Relaxed point defects in Bi3AsTe6 (R3m)

Each is one defect in a periodic cell, named by the atoms that it adds and removes. Nearby atoms may have rearranged, and its site needn't be the most stable one. Unless it was free, the lattice is the bulk crystal's, which may come from another functional.

One Te vacancy (As7Bi21Te41, charge -2), relaxed in r2SCAN+rVV10:
69
Lattice="-8.6086 -7.4553 0 2.1521 -11.1829 0 0 -2.4851 20.7095" pbc="T T T"
Bi -2.255 -3.705 0.014
Bi -6.359 -18.551 0.145
Bi -2.206 -11.289 0.136
Bi 0.278 -7.602 0.149
Te -2.196 -13.701 1.809
Te -4.31 -9.925 1.819
Te -6.424 -6.174 1.817
Te -2.148 -6.216 1.757
Te -0.024 -2.461 1.787
Te -6.393 -13.658 1.852
Te -0.009 -9.932 1.922
Te 0.002 -12.479 4.749
Te -4.279 -5.018 4.75
Te 0.024 -5.01 4.745
Te -6.447 -16.198 4.758
Te -4.267 -12.459 4.753
Te -6.441 -8.729 4.759
Te -2.141 -8.726 4.767
Bi -6.474 -18.68 6.523
Bi -4.293 -14.944 6.512
Bi -6.443 -11.218 6.519
Bi -2.143 -11.208 6.531
Bi -4.31 -7.491 6.532
Bi 0.011 -7.486 6.526
Bi -2.143 -3.767 6.528
Te -4.309 -17.431 8.622
Te -6.454 -13.691 8.621
Te -2.15 -13.731 8.609
Te -4.3 -9.98 8.628
Te -0.013 -9.978 8.614
Te -2.149 -6.26 8.644
Te 0.022 -2.533 8.602
Bi -6.46 -16.193 10.683
Bi -4.285 -12.472 10.695
Bi -0.005 -12.471 10.67
Bi -2.149 -8.751 10.731
Bi -6.464 -8.732 10.699
Bi -4.327 -5.041 10.715
Bi -0.006 -5.02 10.701
Te -6.478 -18.663 12.432
Te -4.339 -14.948 12.459
Te -6.451 -11.217 12.471
Te -2.132 -11.246 12.48
Te -4.33 -7.51 12.506
Te -0.014 -7.485 12.48
Te -2.175 -3.764 12.458
Te -0.032 -2.415 15.265
Te -4.428 -17.322 15.369
Te -4.131 -10.061 15.443
Te 0.195 -9.857 15.418
Te -2.207 -13.697 15.453
Te -6.454 -13.625 15.454
Te -2.203 -6.193 15.508
As -6.397 -15.937 16.734
As -5.092 -19.45 16.829
As -4.041 -12.384 16.926
As 0.959 -11.91 16.912
As -2.012 -15.906 17.02
As -2.441 -8.702 17.043
As -0.074 -5.175 17.106
Te -0.017 -14.91 18.652
Te -2.118 -11.137 18.668
Te -4.322 -7.456 18.706
Te -0.009 -7.399 18.681
Te -4.264 -14.944 18.774
Te -6.544 -11.161 18.761
Bi -4.856 -17.666 20.532
Bi -4.19 -9.943 20.645
Bi -6.471 -13.541 20.666

One Te vacancy (As7Bi21Te41, charge -1, atomic moments summing to 0.6 μB), loosely relaxed in r2SCAN+rVV10:
69
Lattice="-8.6086 -7.4553 0 2.1521 -11.1829 0 0 -2.4851 20.7095" pbc="T T T"
Bi -2.179 -11.159 0.005
Bi -4.371 -14.909 0.104
Bi -8.536 -7.436 0.08
Bi -0.009 -7.48 0.269
Te -2.235 -13.732 1.738
Te -0.058 -2.42 1.734
Te -4.322 -9.93 1.788
Te -6.429 -6.249 1.845
Te -2.162 -6.183 1.79
Te -6.476 -13.626 1.866
Te -0.044 -9.998 1.918
Te -6.45 -16.2 4.777
Te -4.291 -12.461 4.783
Te -0.008 -12.498 4.783
Te -6.444 -8.756 4.779
Te -2.152 -8.74 4.779
Te -4.292 -5.023 4.79
Te 0.014 -5.014 4.781
Bi -6.462 -18.676 6.532
Bi -4.309 -14.943 6.536
Bi -2.158 -11.213 6.548
Bi -4.309 -7.512 6.545
Bi -0.004 -7.503 6.54
Bi -6.457 -11.218 6.551
Bi -2.151 -3.777 6.556
Te -4.316 -17.445 8.619
Te -6.465 -13.712 8.635
Te -2.166 -13.73 8.619
Te -4.311 -9.988 8.63
Te -0.011 -9.995 8.617
Te -2.16 -6.274 8.648
Te 0.008 -2.539 8.618
Bi -6.464 -16.201 10.693
Bi -4.297 -12.474 10.701
Bi -0.016 -12.479 10.687
Bi -2.156 -8.758 10.723
Bi -6.474 -8.74 10.705
Bi -4.333 -5.037 10.715
Bi -0.016 -5.024 10.709
Te -6.482 -18.686 12.451
Te -4.351 -14.945 12.464
Te -2.138 -11.255 12.48
Te -6.471 -11.22 12.491
Te -4.334 -7.512 12.506
Te -0.025 -7.508 12.484
Te -2.197 -3.777 12.474
Te -4.367 -17.263 15.34
Te -0.045 -2.535 15.319
Te -2.213 -13.691 15.441
Te -6.486 -13.611 15.443
Te -4.106 -10.012 15.415
Te 0.215 -9.888 15.443
Te -2.185 -6.234 15.452
As -6.401 -15.993 16.696
As -7.117 -8.345 16.729
As -2.112 -15.96 16.946
As -4.056 -12.354 16.886
As 1.108 -11.94 16.981
As -2.364 -8.671 16.953
As -0.055 -5.177 16.954
Te -0.029 -14.9 18.622
Te -4.33 -7.473 18.628
Te -4.258 -14.921 18.733
Te -6.531 -11.165 18.725
Te -2.125 -11.184 18.666
Te 0.011 -7.482 18.69
Bi -2.185 -6.18 20.492
Bi -6.461 -13.569 20.627
Bi -4.26 -9.981 20.611

One Te vacancy (As7Bi21Te41, charge +2), relaxed in HSE06:
69
Lattice="-8.6086 -7.4553 0 2.1521 -11.1829 0 0 -2.4851 20.7095" pbc="T T T"
Bi -4.246 -7.514 0.047
Bi -4.105 -15.088 0.085
Bi -2.189 -11.219 0.12
Bi -8.553 -7.509 0.057
Bi -2.077 -3.788 0.121
Te -0.03 -9.977 1.819
Te -4.283 -9.944 1.835
Te -6.475 -6.259 1.845
Te -2.141 -6.226 1.83
Te -2.16 -13.711 1.857
Te 0.044 -2.473 1.869
Te -4.342 -12.384 4.845
Te -0.012 -12.381 4.829
Te -6.452 -8.641 4.847
Te -2.148 -8.64 4.85
Te -6.465 -16.09 4.857
Te -4.311 -4.929 4.86
Te 0.006 -4.932 4.852
Bi -6.485 -18.58 6.572
Bi -4.322 -14.852 6.597
Bi -6.477 -11.132 6.579
Bi -2.176 -11.126 6.569
Bi -4.314 -7.411 6.599
Bi -0.008 -7.409 6.599
Bi -2.165 -3.68 6.586
Te -4.329 -17.349 8.639
Te -6.479 -13.6 8.648
Te -2.172 -13.601 8.631
Te -0.047 -9.899 8.618
Te -4.33 -9.89 8.657
Te -2.17 -6.154 8.663
Te -0.029 -2.417 8.665
Bi -6.488 -16.112 10.656
Bi -2.182 -16.102 10.664
Bi -4.335 -12.389 10.716
Bi -0.026 -12.385 10.71
Bi -6.484 -8.656 10.705
Bi -2.185 -8.661 10.71
Bi -0.031 -4.926 10.718
Te -6.501 -18.557 12.424
Te -4.373 -14.888 12.393
Te -4.339 -7.358 12.415
Te -0.032 -7.401 12.43
Te -6.483 -11.126 12.47
Te -2.203 -11.133 12.485
Te -2.197 -3.67 12.451
Te -4.315 -17.387 15.322
Te 0.021 -9.897 15.332
Te -4.259 -9.743 15.322
Te -6.442 -13.927 15.384
Te -2.24 -13.899 15.359
Te -8.405 -9.825 15.374
Te -2.13 -6.262 15.408
As -6.351 -8.554 16.642
As -6.48 -16.268 16.719
As -2.107 -8.708 16.675
As -4.33 -12.981 16.771
As -2.165 -16.105 16.868
As 0.437 -12.533 16.939
As -0.196 -5.23 17.043
Te 0.045 -14.925 18.498
Te -6.519 -18.76 18.643
Te -4.256 -14.941 18.57
Te -0.03 -7.353 18.666
Te -6.433 -11.34 18.84
Te -2.064 -11.133 18.809
Te -4.357 -7.413 18.865
Bi -6.47 -13.527 20.704
Bi -0.129 -10.138 20.691

One Te vacancy (As7Bi21Te41), relaxed in HSE06:
69
Lattice="-8.6086 -7.4553 0 2.1521 -11.1829 0 0 -2.4851 20.7095" pbc="T T T"
Bi -4.134 -7.492 0.042
Bi -2.165 -3.761 0.039
Bi -2.123 -11.225 0.056
Bi -8.528 -7.494 0.161
Bi -4.615 -14.941 0.267
Bi 0.575 -7.461 0.374
Te -2.279 -13.686 1.795
Te -4.322 -9.907 1.762
Te -2.066 -6.259 1.753
Te -6.436 -6.212 1.822
Te 0.022 -2.551 1.817
Te 0.094 -9.913 1.89
Te -6.454 -16.135 4.819
Te -4.336 -12.424 4.792
Te -0.015 -12.421 4.784
Te -6.47 -8.692 4.809
Te -2.164 -8.685 4.798
Te -4.319 -4.964 4.798
Te -0.005 -4.985 4.798
Bi -6.49 -18.639 6.526
Bi -4.315 -14.888 6.544
Bi -6.483 -11.185 6.548
Bi -2.191 -11.167 6.529
Bi -4.324 -7.451 6.544
Bi -0.012 -7.451 6.544
Bi -2.179 -3.714 6.521
Te -4.341 -17.385 8.602
Te -6.488 -13.66 8.607
Te -2.171 -13.641 8.594
Te -4.341 -9.939 8.571
Te -0.041 -9.938 8.596
Te -2.185 -6.195 8.607
Te -0.039 -2.484 8.602
Bi -2.188 -16.148 10.634
Bi -6.503 -8.686 10.645
Bi -2.197 -8.687 10.638
Bi -6.501 -16.174 10.652
Bi -4.333 -12.418 10.671
Bi -0.019 -12.417 10.669
Bi -0.027 -4.981 10.673
Te -6.485 -18.633 12.389
Te -4.365 -14.89 12.393
Te -6.5 -11.169 12.411
Te -2.204 -11.16 12.409
Te -0.082 -7.476 12.386
Te -4.357 -7.413 12.368
Te -2.2 -3.717 12.395
Te -4.386 -17.326 15.336
Te 0.09 -10.084 15.34
Te 0.075 -2.408 15.392
Te -6.583 -13.978 15.452
Te -1.899 -13.623 15.518
Te -4.507 -9.606 15.455
Te -2.153 -6.185 15.534
As -6.59 -8.462 16.647
As -6.552 -16.338 16.669
As 0.244 -12.358 16.776
As -2.66 -8.43 16.985
As 0.142 -5.442 17.026
As -1.825 -15.981 17.069
As -3.837 -12.552 17.208
Te -4.143 -14.799 18.646
Te 0.02 -14.939 18.722
Te -2.101 -11.215 18.694
Te -0.057 -7.523 18.681
Te -4.389 -7.294 18.676
Te -6.522 -18.67 18.846
Te -6.46 -11.37 18.773
Bi -6.473 -13.576 20.639

One interstitial Zn atom (As7Bi21Te42Zn, charge +2), loosely relaxed in r2SCAN+rVV10:
71
Lattice="-8.6086 -7.4553 0 2.1521 -11.1829 0 0 -2.4851 20.7095" pbc="T T T"
Bi -4.304 -14.922 0.065
Bi -6.43 -11.221 0.083
Bi -4.277 -7.475 0.127
Bi 0.03 -7.459 0.063
Bi -2.156 -11.273 0.21
Bi 2.106 -11.133 0.209
Bi -2.062 -3.724 0.202
Te -6.462 -13.682 1.859
Te -2.16 -13.701 1.92
Te -4.329 -9.946 1.903
Te -0.037 -9.91 1.92
Te -6.446 -6.207 1.885
Te -2.131 -6.224 1.894
Te 0.03 -2.476 1.908
Te -6.446 -16.148 4.699
Te -4.309 -12.417 4.734
Te -0.027 -12.42 4.72
Te -6.468 -8.692 4.747
Te -2.167 -8.684 4.743
Te -4.274 -4.981 4.728
Te 0.014 -4.932 4.725
Bi 0.004 -7.402 6.444
Bi -6.511 -18.625 6.453
Bi -4.283 -14.917 6.451
Bi -6.453 -11.161 6.517
Bi -2.181 -11.163 6.508
Bi -4.323 -7.448 6.517
Bi -2.152 -3.708 6.51
Te -4.389 -17.426 8.545
Te -6.409 -13.698 8.547
Te -0.024 -9.851 8.547
Te -2.171 -13.66 8.562
Te -4.314 -9.928 8.596
Te -2.158 -6.214 8.552
Te -0.001 -2.464 8.565
Bi -2.311 -16.24 10.51
Bi -0.011 -12.252 10.515
Bi 0.11 -5.037 10.514
Bi -6.477 -16.145 10.708
Bi -4.298 -12.421 10.681
Bi -6.485 -8.717 10.693
Bi -2.181 -8.673 10.7
Te -2.188 -3.712 11.967
Te -6.501 -18.638 12.441
Te -4.307 -14.909 12.434
Te -6.494 -11.189 12.427
Te -2.158 -11.177 12.43
Te -4.336 -7.425 12.437
Te -0.024 -7.42 12.437
Zn -2.116 -3.767 14.472
Te -4.205 -17.328 15.504
Te -2.048 -13.72 15.498
Te -6.533 -13.621 15.516
Te 0.041 -10.068 15.504
Te -4.284 -9.953 15.513
Te -2.128 -6.173 15.514
Te -0.031 -2.551 15.506
As -6.422 -16.144 17.033
As -2.097 -16.077 17.006
As 0.095 -12.534 16.999
As -0.064 -5.024 17.009
As -4.69 -12.265 17.094
As -2.018 -9.135 17.053
As -6.118 -8.417 17.064
Te -6.411 -18.627 18.722
Te -4.316 -14.897 18.719
Te -2.156 -11.229 18.705
Te -6.477 -11.138 18.725
Te -0.006 -7.493 18.721
Te -4.265 -7.446 18.726
Te -0.004 -14.906 18.778

One interstitial Zn atom (As7Bi21Te42Zn), relaxed in r2SCAN+rVV10:
71
Lattice="-8.6086 -7.4553 0 2.1521 -11.1829 0 0 -2.4851 20.7095" pbc="T T T"
Bi -4.29 -14.928 0.132
Bi -2.121 -11.208 0.126
Bi 0.021 -7.481 0.076
Bi -2.128 -3.779 0.112
Bi -6.432 -11.202 0.203
Bi -4.311 -7.473 0.229
Bi -0.001 -0.033 0.203
Te -6.464 -13.689 1.913
Te -2.155 -13.683 1.896
Te -4.305 -9.968 1.943
Te -0.028 -9.937 1.914
Te -6.477 -6.201 1.947
Te -2.138 -6.228 1.912
Te -0.011 -2.491 1.934
Te -6.462 -16.133 4.793
Te -4.308 -12.416 4.805
Te -0.012 -12.4 4.791
Te -6.445 -8.678 4.797
Te -2.157 -8.678 4.799
Te -4.296 -4.946 4.794
Te 0.001 -4.944 4.796
Bi -6.463 -18.612 6.547
Bi -4.314 -14.887 6.565
Bi -6.466 -11.153 6.558
Bi -2.166 -11.158 6.556
Bi -4.312 -7.413 6.562
Bi -0.016 -7.423 6.552
Bi -2.169 -3.694 6.558
Te -4.307 -17.389 8.623
Te -2.192 -13.657 8.62
Te -6.474 -13.646 8.625
Te -4.315 -9.909 8.635
Te -0.01 -9.917 8.616
Te -2.164 -6.163 8.621
Te -0.016 -2.465 8.635
Bi -6.469 -16.142 10.684
Bi -2.169 -16.139 10.733
Bi -4.333 -12.397 10.709
Bi -0.037 -12.413 10.675
Bi -6.481 -8.689 10.715
Bi -2.163 -8.663 10.674
Bi -0.009 -4.951 10.723
Te -6.539 -18.638 12.441
Te -2.187 -11.1 12.43
Te -4.34 -14.883 12.491
Te -6.484 -11.158 12.499
Te 0.016 -7.461 12.453
Te -4.327 -7.447 12.493
Te -2.17 -3.694 12.496
Te -4.562 -17.581 15.362
Te -2.148 -13.319 15.383
Te -1.827 -6.399 15.37
As -2.137 -16.157 15.494
Te -6.391 -13.669 15.504
Te -0.007 -9.988 15.547
Te -4.321 -9.943 15.517
Te 0.036 -2.555 15.521
As -4.316 -12.362 16.95
As 0.154 -5.015 16.936
As -6.411 -16.294 16.993
As -6.47 -8.852 16.958
As -2.01 -8.681 17.01
As -0.072 -12.377 17.052
Zn -2.146 -16.178 17.895
Te -4.345 -14.914 18.746
Te -6.456 -18.628 18.754
Te 0.022 -14.908 18.784
Te -6.453 -11.188 18.763
Te -2.151 -11.198 18.771
Te -4.278 -7.509 18.785
Te 0.006 -7.475 18.762

One interstitial Zn atom (As7Bi21Te42Zn, charge +1, atomic moments summing to 0.6 μB), relaxed in r2SCAN+rVV10:
71
Lattice="-8.6086 -7.4553 0 2.1521 -11.1829 0 0 -2.4851 20.7095" pbc="T T T"
Bi 0.024 -7.473 0.038
Bi -4.306 -14.936 0.135
Bi -2.118 -11.185 0.142
Bi -2.111 -3.777 0.108
Bi -6.45 -11.206 0.197
Bi -8.593 -7.472 0.21
Bi -4.297 -7.481 0.218
Te -6.481 -13.694 1.898
Te -2.154 -13.673 1.875
Te -4.312 -9.969 1.938
Te -0.015 -9.918 1.899
Te -6.45 -6.2 1.944
Te -2.132 -6.23 1.893
Te -0.01 -2.486 1.927
Te -6.463 -16.138 4.818
Te -4.308 -12.424 4.819
Te -0.008 -12.403 4.811
Te -6.449 -8.683 4.818
Te -2.158 -8.682 4.816
Te -4.292 -4.954 4.815
Te -0.002 -4.955 4.818
Bi -6.464 -18.617 6.569
Bi -4.313 -14.898 6.578
Bi -6.465 -11.165 6.571
Bi -2.166 -11.165 6.57
Bi -4.312 -7.429 6.58
Bi -0.017 -7.435 6.577
Bi -2.163 -3.699 6.576
Te -4.312 -17.39 8.645
Te -6.468 -13.655 8.642
Te -2.183 -13.659 8.639
Te -0.013 -9.925 8.637
Te -2.165 -6.179 8.639
Te -4.318 -9.919 8.654
Te -0.014 -2.471 8.655
Bi -6.467 -16.156 10.702
Bi -2.172 -16.147 10.737
Bi -4.332 -12.412 10.722
Bi -0.037 -12.428 10.694
Bi -6.477 -8.701 10.728
Bi -2.164 -8.669 10.701
Bi -0.006 -4.962 10.728
Te -6.532 -18.646 12.462
Te -4.335 -14.893 12.498
Te -6.481 -11.167 12.503
Te -2.186 -11.123 12.454
Te 0.009 -7.459 12.473
Te -4.329 -7.449 12.5
Te -2.169 -3.706 12.494
Te -4.51 -17.548 15.291
Te -2.123 -13.403 15.299
Te -1.94 -6.323 15.301
Te -6.42 -13.663 15.46
Te -0.004 -9.96 15.492
Te -4.306 -9.949 15.468
Te 0.04 -2.526 15.47
As -2.136 -16.156 15.741
As -4.321 -12.366 16.904
As -6.472 -8.837 16.908
As 0.146 -4.988 16.91
As -6.419 -16.253 16.955
As -0.031 -12.356 16.976
As -2.057 -8.72 16.983
Zn -2.14 -16.153 18.136
Te -6.458 -18.626 18.701
Te -4.376 -14.891 18.738
Te -6.452 -11.188 18.7
Te -2.157 -11.177 18.701
Te 0.007 -7.463 18.711
Te 0.061 -14.866 18.772
Te -4.284 -7.525 18.78

One interstitial O atom (As7Bi21OTe42, charge -2), loosely relaxed in r2SCAN+rVV10:
71
Lattice="-8.6086 -7.4553 0 2.1521 -11.1829 0 0 -2.4851 20.7095" pbc="T T T"
Bi -4.267 -14.912 0.038
Bi -6.326 -11.212 0.039
Bi -2.134 -11.231 0.049
Bi -2.155 -3.744 0.03
Bi -0.082 -0.119 0.04
Bi 0.019 -7.467 0.135
Bi -4.358 -7.341 0.071
Te -4.298 -9.948 1.846
Te -6.507 -6.181 1.848
Te -0.017 -2.511 1.843
Te -6.442 -13.66 1.873
Te -2.148 -13.679 1.85
Te -0.025 -9.971 1.875
Te -2.176 -6.191 1.876
Te -6.441 -8.682 4.74
Te -6.461 -16.131 4.766
Te -4.301 -12.434 4.765
Te 0.013 -12.413 4.77
Te -2.152 -8.696 4.762
Te -4.306 -4.958 4.763
Te -0.013 -4.948 4.76
Bi -6.445 -18.606 6.526
Bi -4.314 -14.894 6.549
Bi -6.466 -11.158 6.495
Bi -2.155 -11.183 6.529
Bi -4.312 -7.427 6.527
Bi -0.028 -7.43 6.528
Bi -2.178 -3.708 6.54
Te -4.287 -17.396 8.622
Te -2.189 -13.674 8.619
Te -6.468 -13.65 8.593
Te -4.323 -9.93 8.601
Te -0.01 -9.928 8.573
Te -2.173 -6.171 8.612
Te -0.007 -2.478 8.595
Bi -6.478 -16.137 10.641
Bi 0.005 -12.43 10.649
Bi -2.181 -8.703 10.645
Bi -4.343 -12.42 10.688
Bi -6.455 -8.713 10.697
Bi -0.001 -4.94 10.695
Bi -2.166 -16.147 10.793
Te -6.515 -18.63 12.413
Te -2.171 -11.144 12.406
Te -0.008 -7.461 12.41
Te -4.383 -14.886 12.453
Te -6.476 -11.172 12.485
Te -4.327 -7.49 12.46
Te -2.136 -3.678 12.458
O -2.098 -16.173 14.117
Te -4.626 -17.635 15.426
Te -2.177 -13.255 15.429
Te -1.73 -6.408 15.43
Te -6.353 -13.661 15.498
Te -4.344 -9.903 15.499
Te 0.029 -2.578 15.499
Te -0.006 -9.974 15.553
As -2.121 -16.155 15.789
As -4.311 -12.328 16.944
As -6.491 -8.803 16.93
As 0.169 -5.014 16.911
As -6.417 -16.34 17.032
As -1.96 -8.635 17.016
As -0.162 -12.358 17.07
Te -4.296 -14.908 18.695
Te -0.006 -14.931 18.719
Te -4.308 -7.464 18.731
Te -6.466 -18.615 18.762
Te -6.441 -11.174 18.769
Te -2.131 -11.192 18.763
Te 0.002 -7.497 18.755

One interstitial O atom (As7Bi21OTe42), loosely relaxed in r2SCAN+rVV10:
71
Lattice="-8.6086 -7.4553 0 2.1521 -11.1829 0 0 -2.4851 20.7095" pbc="T T T"
Bi -4.242 -14.931 0.03
Bi -6.4 -11.24 0.04
Bi -2.125 -11.219 0.092
Bi -4.289 -7.493 0.107
Bi 0.013 -7.482 0.067
Bi -0.011 -0.063 0.058
Te -6.432 -13.699 1.827
Te -2.119 -13.709 1.824
Te 0.005 -9.962 1.845
Te -6.482 -6.214 1.824
Te -2.147 -6.23 1.831
Te 0.016 -2.526 1.812
Te -4.291 -10.016 1.874
Te -6.413 -16.129 4.795
Te -4.254 -12.425 4.802
Te 0.043 -12.399 4.782
Te -6.41 -8.684 4.789
Te -2.116 -8.683 4.793
Te -4.268 -4.957 4.79
Te 0.044 -4.948 4.782
Bi -6.416 -18.605 6.549
Bi -6.417 -11.16 6.548
Bi -2.118 -3.689 6.535
Bi -4.268 -14.887 6.567
Bi -2.115 -11.158 6.56
Bi -4.272 -7.426 6.555
Bi 0.023 -7.424 6.551
Te -4.272 -17.385 8.646
Te -6.434 -13.654 8.643
Te -2.122 -13.652 8.639
Te -4.279 -9.92 8.63
Te 0.039 -9.916 8.634
Te -2.128 -6.154 8.617
Te 0.036 -2.465 8.633
Bi -6.422 -16.139 10.727
Bi -2.132 -16.125 10.737
Bi -4.288 -12.411 10.697
Bi 0.037 -12.415 10.699
Bi -6.427 -8.68 10.728
Bi -2.127 -8.624 10.665
Bi 0.032 -4.934 10.72
Te -2.138 -11.088 12.394
Te -6.45 -18.623 12.49
Te -4.279 -14.879 12.509
Te -6.433 -11.163 12.498
Te -4.287 -7.43 12.492
Te 0.016 -7.432 12.476
Te -2.141 -3.7 12.501
Te -2.156 -13.163 15.253
Te -4.303 -17.515 15.437
Te -4.276 -9.949 15.449
Te 0.033 -9.937 15.444
O -1.853 -15.098 15.465
Te -6.406 -13.673 15.451
Te -2.08 -6.384 15.464
Te 0.02 -2.494 15.456
As -2.042 -16.351 16.818
As -6.309 -16.168 16.935
As -4.352 -12.381 16.924
As 0.04 -12.262 16.927
As -6.502 -8.757 16.928
As -2.11 -8.757 16.946
As 0.026 -4.972 16.97
Te -4.247 -14.912 18.617
Te 0.001 -14.947 18.637
Te -6.414 -18.623 18.667
Te -6.495 -11.209 18.678
Te -2.138 -11.216 18.72
Te -4.28 -7.602 18.747
Te 0.04 -7.48 18.68
Bi -2.119 -6.247 20.687

One interstitial O atom (As7Bi21OTe42, charge -1, atomic moments summing to 0.6 μB), loosely relaxed in r2SCAN+rVV10:
71
Lattice="-8.6086 -7.4553 0 2.1521 -11.1829 0 0 -2.4851 20.7095" pbc="T T T"
Bi -4.265 -14.917 0.049
Bi -6.328 -11.212 0.041
Bi -2.161 -3.746 0.037
Bi -0.09 -0.111 0.044
Bi -2.132 -11.227 0.055
Bi 0.017 -7.47 0.132
Bi -4.356 -7.341 0.078
Te -4.31 -9.938 1.849
Te -6.511 -6.189 1.849
Te -0.012 -2.517 1.834
Te -6.443 -13.659 1.867
Te -2.146 -13.675 1.859
Te -0.029 -9.972 1.88
Te -2.181 -6.196 1.881
Te -6.441 -8.677 4.73
Te -6.457 -16.127 4.767
Te -4.299 -12.431 4.765
Te 0.026 -12.417 4.771
Te -2.148 -8.7 4.758
Te -4.302 -4.954 4.76
Te -0.012 -4.956 4.758
Bi -6.443 -18.605 6.527
Bi -6.464 -11.158 6.487
Bi -2.151 -11.185 6.529
Bi -4.308 -7.429 6.514
Bi -0.025 -7.438 6.533
Bi -2.167 -3.717 6.538
Bi -4.307 -14.892 6.551
Te -4.285 -17.391 8.63
Te -2.185 -13.675 8.632
Te -6.473 -13.645 8.595
Te -4.328 -9.926 8.594
Te -0.012 -9.932 8.569
Te -2.181 -6.175 8.625
Te -0.01 -2.474 8.601
Bi -6.487 -16.133 10.642
Bi -4.348 -12.421 10.689
Bi 0.004 -12.43 10.675
Bi -6.456 -8.712 10.706
Bi -2.187 -8.709 10.662
Bi -0.011 -4.937 10.697
Bi -2.174 -16.149 10.806
Te -6.504 -18.623 12.432
Te -2.18 -11.161 12.436
Te -0.024 -7.453 12.426
Te -4.396 -14.887 12.459
Te -6.485 -11.172 12.491
Te -4.326 -7.499 12.472
Te -2.135 -3.683 12.47
O -2.094 -16.175 14.089
Te -4.625 -17.622 15.414
Te -2.175 -13.265 15.424
Te -1.726 -6.406 15.411
Te -6.359 -13.661 15.491
Te -0.001 -9.967 15.536
Te -4.348 -9.906 15.481
Te 0.024 -2.571 15.493
As -2.112 -16.162 15.76
As -4.307 -12.341 16.941
As -6.47 -8.813 16.912
As 0.179 -5.015 16.901
As -6.411 -16.321 17.029
As -1.955 -8.645 17.004
As -0.139 -12.347 17.065
Te -4.299 -14.904 18.686
Te -0.008 -14.925 18.729
Te -4.309 -7.467 18.736
Te -0.006 -7.496 18.748
Te -6.469 -18.606 18.758
Te -6.444 -11.168 18.763
Te -2.13 -11.191 18.752

One interstitial P atom (As7Bi21PTe42, charge -3), relaxed in r2SCAN+rVV10:
71
Lattice="-8.6086 -7.4553 0 2.1521 -11.1829 0 0 -2.4851 20.7095" pbc="T T T"
Bi -4.301 -14.949 0.049
Bi -6.463 -11.121 0.108
Bi -0.036 -7.476 0.11
Bi -2.207 -11.18 0.245
Bi -6.459 -18.618 0.293
Bi -2.21 -3.681 0.25
Te -6.472 -13.687 1.858
Te -4.414 -9.897 1.944
Te -6.425 -6.156 1.942
Te -2.138 -6.236 1.896
Te -2.183 -13.731 2.012
Te -0.099 -9.936 2.008
Te 0.013 -2.445 2.019
Te -6.439 -16.152 4.7
Te -4.287 -12.438 4.705
Te 0.016 -12.425 4.722
Te -6.438 -8.678 4.723
Te -2.153 -8.704 4.728
Te -4.25 -5.003 4.719
Te 0.034 -4.963 4.699
Bi -6.454 -18.62 6.484
Bi -4.288 -14.913 6.463
Bi -6.442 -11.174 6.468
Bi -2.153 -11.18 6.485
Bi -4.306 -7.461 6.5
Bi 0.016 -7.448 6.47
Bi -2.126 -3.723 6.472
Te -6.415 -13.658 8.529
Te -0.007 -9.917 8.537
Te -4.3 -17.414 8.557
Te -2.148 -13.681 8.564
Te -4.295 -9.944 8.59
Te -2.135 -6.223 8.573
Te 0.019 -2.475 8.564
Bi -2.159 -16.164 10.599
Bi -6.453 -16.148 10.609
Bi 0.014 -12.404 10.579
Bi 0.021 -4.989 10.585
Bi -4.285 -12.431 10.653
Bi -6.459 -8.709 10.657
Bi -2.143 -8.692 10.665
Te -2.147 -3.709 12.297
Te -6.475 -18.601 12.389
Te -4.316 -14.93 12.393
Te -6.457 -11.199 12.409
Te -2.135 -11.186 12.414
Te -4.32 -7.458 12.417
Te 0.028 -7.444 12.4
Te -8.083 -9.585 15.373
Te -2.112 -6.893 15.361
Te -4.159 -17.209 15.497
Te -2.673 -13.367 15.48
Te 0.112 -10.065 15.508
P -2.138 -3.867 15.502
Te -6.592 -13.607 15.568
Te -4.254 -9.988 15.55
As 0.423 -12.925 16.598
As -2.003 -15.554 16.739
As -0.641 -5.263 16.734
As -1.95 -9.07 16.933
As -6.301 -8.268 16.952
As -6.525 -16.068 17.098
As -4.612 -12.342 17.099
Te -6.36 -18.607 18.745
Te -4.424 -14.874 18.828
Te 0.023 -7.621 18.779
Te -2.208 -11.37 18.891
Te -6.601 -11.073 18.894
Te -4.141 -7.395 18.882
Te -0.016 -14.845 18.984
Bi -4.33 -9.93 20.654
